Relaxed structures from a DFT study of SiH3SiHSiH3 adsorbed on Si-terminated ZrSi2(021) (axes c < a < b)

They can include metastable forms and reference structures, such as a clean host or a free molecule. Learned potentials proposed many of the starting structures, and made any amorphous part.

A slab (H7Si39Zr18), relaxed in rev-vdW-DF2 with the first 30 atoms held:
64
Lattice="9.9472 0 0 -3.7619 9.2084 0 0 0 27.5" pbc="T T F"
Si 2.498 0.55 6
Si 4.559 3.619 6
Si 6.621 6.689 6
Si 7.399 1.712 6.352
Si -0.487 4.781 6.352
Si 1.575 7.851 6.352
Zr 9.669 0.187 7.045
Zr 1.783 3.256 7.045
Zr 3.845 6.326 7.045
Zr 4.782 1.242 7.301
Zr 6.844 4.311 7.301
Zr -1.041 7.381 7.301
Si -0.833 2.787 7.993
Si 1.229 5.856 7.993
Si 3.291 8.926 7.993
Si 2.007 0.879 8.345
Si 4.068 3.949 8.345
Si 6.13 7.018 8.345
Si 5.917 2.707 9.291
Si -1.969 5.777 9.291
Si 0.093 8.846 9.291
Si 8.756 0.8 9.642
Si 0.871 3.869 9.642
Si 2.932 6.939 9.642
Zr 3.141 2.345 10.335
Zr 5.202 5.414 10.335
Zr -2.683 8.484 10.335
Zr 6.14 0.33 10.591
Zr 8.202 3.4 10.591
Zr 0.316 6.469 10.591
Si 0.507 1.887 11.282
Si 2.576 4.958 11.274
Si 4.631 8.018 11.274
Si -0.399 9.176 11.642
Si 5.41 3.056 11.659
Si -2.483 6.114 11.659
Si 7.244 1.822 12.585
Si -0.648 4.883 12.585
Si 1.418 7.956 12.592
Si 2.273 2.952 13.013
Si 4.332 5.999 12.998
Si -3.573 9.057 13.012
Zr 4.59 1.385 13.621
Zr 6.63 4.456 13.647
Zr -1.246 7.505 13.621
Zr -0.403 2.498 13.88
Zr 1.678 5.556 13.864
Zr 3.738 8.623 13.864
Si 1.92 0.936 14.416
Si 3.91 4.081 14.529
Si 5.947 7.114 14.528
Si 7.008 1.95 14.919
Si -0.854 5.054 14.92
Si 1.205 8.1 14.93
H -0.318 2.456 16.034
Si 0.935 1.596 16.429
H 1.884 4.509 17.401
H 4.748 8.856 17.383
H 3.641 2.825 17.645
H -2.991 7.838 17.651
Si 2.178 3.092 17.767
Si 6.171 9.102 17.762
H 0.032 0.367 19.182
H 1.764 2.863 19.187

A slab (H7Si39Zr18), relaxed in rev-vdW-DF2 with the first 30 atoms held:
64
Lattice="9.9472 0 0 -3.7619 9.2084 0 0 0 27.5" pbc="T T F"
Si 2.498 0.55 6
Si 4.559 3.619 6
Si 6.621 6.689 6
Si 7.399 1.712 6.352
Si -0.487 4.781 6.352
Si 1.575 7.851 6.352
Zr 9.669 0.187 7.045
Zr 1.783 3.256 7.045
Zr 3.845 6.326 7.045
Zr 4.782 1.242 7.301
Zr 6.844 4.311 7.301
Zr -1.041 7.381 7.301
Si -0.833 2.787 7.993
Si 1.229 5.856 7.993
Si 3.291 8.926 7.993
Si 2.007 0.879 8.345
Si 4.068 3.949 8.345
Si 6.13 7.018 8.345
Si 5.917 2.707 9.291
Si -1.969 5.777 9.291
Si 0.093 8.846 9.291
Si 8.756 0.8 9.642
Si 0.871 3.869 9.642
Si 2.932 6.939 9.642
Zr 3.141 2.345 10.335
Zr 5.202 5.414 10.335
Zr -2.683 8.484 10.335
Zr 6.14 0.33 10.591
Zr 8.202 3.4 10.591
Zr 0.316 6.469 10.591
Si 0.504 1.882 11.272
Si 2.577 4.963 11.279
Si 4.633 8.025 11.281
Si 5.414 3.054 11.65
Si -0.391 9.163 11.64
Si -2.475 6.117 11.658
Si 7.244 1.82 12.579
Si -0.64 4.886 12.587
Si 1.426 7.932 12.602
Si 2.256 2.952 12.955
Si 4.327 6.005 13.011
Si -3.576 9.056 13.047
Zr 4.591 1.386 13.608
Zr 6.619 4.454 13.636
Zr -1.245 7.508 13.647
Zr -0.41 2.504 13.858
Zr 1.67 5.529 13.937
Zr 3.731 8.631 13.867
Si 1.956 0.986 14.403
Si 3.942 4.017 14.454
Si 5.927 7.123 14.568
Si 7.01 1.955 14.914
Si -0.925 5.061 14.913
Si 1.194 8.112 14.938
H -0.344 2.373 16.005
H 1.751 5.633 16.011
Si 1.182 2.11 16.292
Si 1.872 4.314 16.835
H 3.187 4.388 17.538
H 0.794 4.662 17.835
H -3.501 8.699 17.816
Si 1.048 0.707 18.175
H 2.435 0.314 18.56
H 0.4 1.413 19.322

A slab (H7Si39Zr18), relaxed in rev-vdW-DF2 with the first 30 atoms held:
64
Lattice="9.9472 0 0 -3.7619 9.2084 0 0 0 27.5" pbc="T T F"
Si 2.498 0.55 6
Si 4.559 3.619 6
Si 6.621 6.689 6
Si 7.399 1.712 6.352
Si -0.487 4.781 6.352
Si 1.575 7.851 6.352
Zr 9.669 0.187 7.045
Zr 1.783 3.256 7.045
Zr 3.845 6.326 7.045
Zr 4.782 1.242 7.301
Zr 6.844 4.311 7.301
Zr -1.041 7.381 7.301
Si -0.833 2.787 7.993
Si 1.229 5.856 7.993
Si 3.291 8.926 7.993
Si 2.007 0.879 8.345
Si 4.068 3.949 8.345
Si 6.13 7.018 8.345
Si 5.917 2.707 9.291
Si -1.969 5.777 9.291
Si 0.093 8.846 9.291
Si 8.756 0.8 9.642
Si 0.871 3.869 9.642
Si 2.932 6.939 9.642
Zr 3.141 2.345 10.335
Zr 5.202 5.414 10.335
Zr -2.683 8.484 10.335
Zr 6.14 0.33 10.591
Zr 8.202 3.4 10.591
Zr 0.316 6.469 10.591
Si 0.509 1.885 11.281
Si 2.566 4.946 11.279
Si 4.633 8.03 11.272
Si 5.406 3.041 11.65
Si -2.445 6.105 11.64
Si -0.414 9.186 11.658
Si 7.24 1.815 12.579
Si -0.618 4.889 12.602
Si 1.421 7.953 12.587
Si 2.263 2.932 13.012
Si 4.306 6.004 12.955
Si -3.55 9.094 13.047
Zr 4.565 1.396 13.636
Zr 6.639 4.434 13.608
Zr -1.235 7.522 13.647
Zr -0.394 2.49 13.867
Zr 1.699 5.572 13.937
Zr 3.712 8.641 13.858
Si 6.013 7.025 14.401
Si 3.958 4.04 14.454
Si 1.833 1.027 14.568
Si 7.027 1.98 14.914
Si -0.872 5.036 14.939
Si 1.151 8.151 14.913
H 1.635 5.458 16.011
H 3.863 8.63 16.008
Si 4.683 7.316 16.292
Si 2.901 5.846 16.834
H 3.328 4.601 17.54
H 2.171 6.715 17.832
H -3.227 9.194 17.823
Si 5.946 7.965 18.166
H 6.887 6.854 18.499
H 5.064 8.231 19.342

A slab (H7Si39Zr18), relaxed in rev-vdW-DF2 with the first 30 atoms held:
64
Lattice="9.9472 0 0 -3.7619 9.2084 0 0 0 27.5" pbc="T T F"
Si 2.498 0.55 6
Si 4.559 3.619 6
Si 6.621 6.689 6
Si 7.399 1.712 6.352
Si -0.487 4.781 6.352
Si 1.575 7.851 6.352
Zr 9.669 0.187 7.045
Zr 1.783 3.256 7.045
Zr 3.845 6.326 7.045
Zr 4.782 1.242 7.301
Zr 6.844 4.311 7.301
Zr -1.041 7.381 7.301
Si -0.833 2.787 7.993
Si 1.229 5.856 7.993
Si 3.291 8.926 7.993
Si 2.007 0.879 8.345
Si 4.068 3.949 8.345
Si 6.13 7.018 8.345
Si 5.917 2.707 9.291
Si -1.969 5.777 9.291
Si 0.093 8.846 9.291
Si 8.756 0.8 9.642
Si 0.871 3.869 9.642
Si 2.932 6.939 9.642
Zr 3.141 2.345 10.335
Zr 5.202 5.414 10.335
Zr -2.683 8.484 10.335
Zr 6.14 0.33 10.591
Zr 8.202 3.4 10.591
Zr 0.316 6.469 10.591
Si 0.507 1.886 11.282
Si 2.575 4.958 11.274
Si 4.631 8.018 11.274
Si -0.398 9.176 11.642
Si 5.411 3.056 11.659
Si -2.483 6.113 11.659
Si 7.244 1.822 12.585
Si -0.647 4.883 12.585
Si 1.419 7.956 12.592
Si 2.274 2.952 13.013
Si 4.332 5.998 12.997
Si -3.573 9.057 13.012
Zr 4.591 1.385 13.622
Zr 6.631 4.455 13.647
Zr -1.246 7.504 13.621
Zr -0.402 2.497 13.88
Zr 1.679 5.556 13.863
Zr 3.739 8.623 13.864
Si 1.921 0.934 14.415
Si 3.911 4.082 14.529
Si 5.948 7.113 14.527
Si 7.008 1.949 14.919
Si -0.854 5.053 14.92
Si 1.205 8.1 14.93
H -0.315 2.452 16.036
Si 0.936 1.59 16.429
H 1.882 4.498 17.42
H 4.75 8.843 17.372
H 3.648 2.82 17.633
H -2.988 7.834 17.659
Si 2.185 3.079 17.771
Si 6.168 9.096 17.76
H 0.02 0.366 19.178
H 1.786 2.835 19.193

A slab (H7Si39Zr18), relaxed in rev-vdW-DF2 with the first 30 atoms held:
64
Lattice="9.9472 0 0 -3.7619 9.2084 0 0 0 27.5" pbc="T T F"
Si 2.498 0.55 6
Si 4.559 3.619 6
Si 6.621 6.689 6
Si 7.399 1.712 6.352
Si -0.487 4.781 6.352
Si 1.575 7.851 6.352
Zr 9.669 0.187 7.045
Zr 1.783 3.256 7.045
Zr 3.845 6.326 7.045
Zr 4.782 1.242 7.301
Zr 6.844 4.311 7.301
Zr -1.041 7.381 7.301
Si -0.833 2.787 7.993
Si 1.229 5.856 7.993
Si 3.291 8.926 7.993
Si 2.007 0.879 8.345
Si 4.068 3.949 8.345
Si 6.13 7.018 8.345
Si 5.917 2.707 9.291
Si -1.969 5.777 9.291
Si 0.093 8.846 9.291
Si 8.756 0.8 9.642
Si 0.871 3.869 9.642
Si 2.932 6.939 9.642
Zr 3.141 2.345 10.335
Zr 5.202 5.414 10.335
Zr -2.683 8.484 10.335
Zr 6.14 0.33 10.591
Zr 8.202 3.4 10.591
Zr 0.316 6.469 10.591
Si 0.504 1.88 11.253
Si 2.573 4.954 11.259
Si 4.636 8.031 11.253
Si 5.411 3.047 11.678
Si -2.496 6.121 11.677
Si -0.425 9.204 11.678
Si 7.219 1.832 12.601
Si -0.665 4.901 12.582
Si 1.397 7.971 12.582
Si -3.579 9.085 12.942
Si 2.229 2.89 12.996
Si 4.353 6.053 12.996
Zr -1.267 7.533 13.649
Zr 4.57 1.357 13.742
Zr 6.658 4.465 13.742
Zr -0.386 2.494 13.845
Zr 1.673 5.558 13.774
Zr 3.73 8.622 13.845
Si 3.916 4.052 14.309
Si 1.758 0.938 14.512
Si 5.981 7.226 14.513
Si 7.081 1.926 14.944
Si -0.786 5.045 14.922
Si 1.217 8.028 14.922
H 4.404 1.174 15.94
H 6.765 4.692 15.935
Si 3.706 4.195 16.629
Si 3.823 1.909 17.149
Si 5.869 4.945 17.148
H 2.616 4.928 17.354
H 2.542 1.221 17.482
H 6.028 6.388 17.49
H 4.848 1.61 18.203
H 6.533 4.099 18.193
